Relaxed structures from a DFT study of the aqueous cleavage of the Si-O bond of SiH-O at a corner of the cage Si4O6, whose other corners bear H (a cluster model of hydrogen silsesquioxane) by F⁻; 3 further explicit waters

They can include metastable forms and fragments. Learned potentials proposed many of the starting structures.

The reactants' complex (1 F, 10 H, 9 O and 4 Si atoms, charge -1, singlet), relaxed in B3LYP-D4 in a continuum of water:
24
pbc="F F F"
O -0.883 -0.425 1.234
Si 0.397 -1.484 1.167
O -0.286 -2.947 0.799
Si -1.246 -3.061 -0.55
O -2.396 -1.882 -0.345
Si -1.898 -0.325 -0.079
O -0.887 0.021 -1.354
Si 0.391 -1.001 -1.65
O 1.221 -1.043 -0.209
O -0.292 -2.503 -1.789
F 1.203 3.024 0.58
O -0.276 2.179 2.542
O 3.074 1.254 0.24
O -0.243 2.921 -1.577
H 1.218 -1.49 2.366
H -1.793 -4.389 -0.777
H -2.981 0.631 0.087
H 1.208 -0.605 -2.786
H -0.563 1.298 2.252
H 0.293 2.508 1.791
H 2.59 0.43 0.066
H 2.358 1.936 0.372
H -0.519 1.991 -1.631
H 0.312 2.964 -0.749

The products' complex (1 F, 10 H, 9 O and 4 Si atoms, charge -1, singlet), relaxed in B3LYP-D4 in a continuum of water:
24
pbc="F F F"
O -0.705 1.909 2.081
Si -1.297 0.422 1.657
O -2.059 0.664 0.213
Si -1.603 1.702 -0.994
O -0.264 2.489 -0.429
Si 0.488 2.458 1.052
O 1.669 1.366 1.075
Si 1.618 -0.43 1.005
O -0.013 -0.543 1.426
O -1.319 0.896 -2.369
F 1.648 -2.186 0.885
O -0.578 -3.222 -0.318
O 0.052 -1.352 -2.303
O 2.016 -0.397 -0.639
H -2.226 -0.113 2.649
H -2.665 2.677 -1.259
H 0.931 3.804 1.418
H 2.639 -0.521 2.068
H 0.221 -2.925 0.172
H -0.329 -2.049 -1.721
H 0.834 -1.045 -1.784
H -0.819 0.022 -2.348
H 2.152 0.508 -0.957
H -0.389 -4.136 -0.578

An intermediate (1 F, 10 H, 9 O and 4 Si atoms, charge -1, singlet), relaxed in B3LYP-D4 in a continuum of water:
24
pbc="F F F"
O -2.046 1.68 1.26
Si -2.758 0.182 1.41
O -1.675 -0.705 2.298
Si -0.152 -0.831 1.633
O 0.396 0.752 1.57
Si -0.517 1.764 0.618
O -0.599 1.061 -0.862
Si -1.441 -0.402 -1.147
O -2.773 -0.45 -0.097
O -0.359 -1.294 0.094
F -2.361 0.308 -2.397
O 2.18 0.61 -1.822
O 3.188 1.18 0.74
O 1.897 -2.09 -1.232
H -4.074 0.25 2.035
H 0.732 -1.666 2.443
H 0.01 3.123 0.588
H -1.035 -1.46 -2.087
H 2.147 -0.37 -1.717
H 1.261 0.89 -1.653
H 2.363 1.032 1.234
H 2.921 1.007 -0.192
H 1.054 -1.898 -0.751
H 1.641 -2.671 -1.965

A reactant or product on its own (4 H, 6 O and 4 Si atoms, singlet), relaxed in B3LYP-D4 in a continuum of water:
14
pbc="F F F"
O 0.835 1.598 -0.453
Si 1.429 0.643 0.768
O 1.654 -0.845 0.067
Si 0.364 -1.559 -0.695
O -0.148 -0.433 -1.802
Si -0.524 1.09 -1.259
O -1.654 0.845 -0.068
Si -1.269 -0.173 1.185
O 0.147 0.434 1.801
O -0.835 -1.598 0.452
H 2.621 1.178 1.409
H 0.667 -2.859 -1.274
H -0.961 1.999 -2.308
H -2.328 -0.318 2.174

A reactant or product on its own (1 F, 5 H, 6 O and 4 Si atoms, singlet), relaxed in B3LYP-D4 in a continuum of water:
16
pbc="F F F"
O 1.423 -2.085 1.552
Si 0.828 -0.599 1.839
O -0.795 -0.531 1.527
Si -1.649 0.402 0.481
O -1.652 -0.34 -0.996
Si -0.521 -0.305 -2.18
F 0.112 -1.777 -2.291
O 0.667 0.71 -1.694
Si 0.83 1.531 -0.268
O 1.512 0.524 0.834
O -0.724 1.757 0.258
H 1.355 -2.493 0.674
H 1.107 -0.29 3.239
H -2.999 0.68 0.948
H -1.073 0.048 -3.482
H 1.579 2.768 -0.44
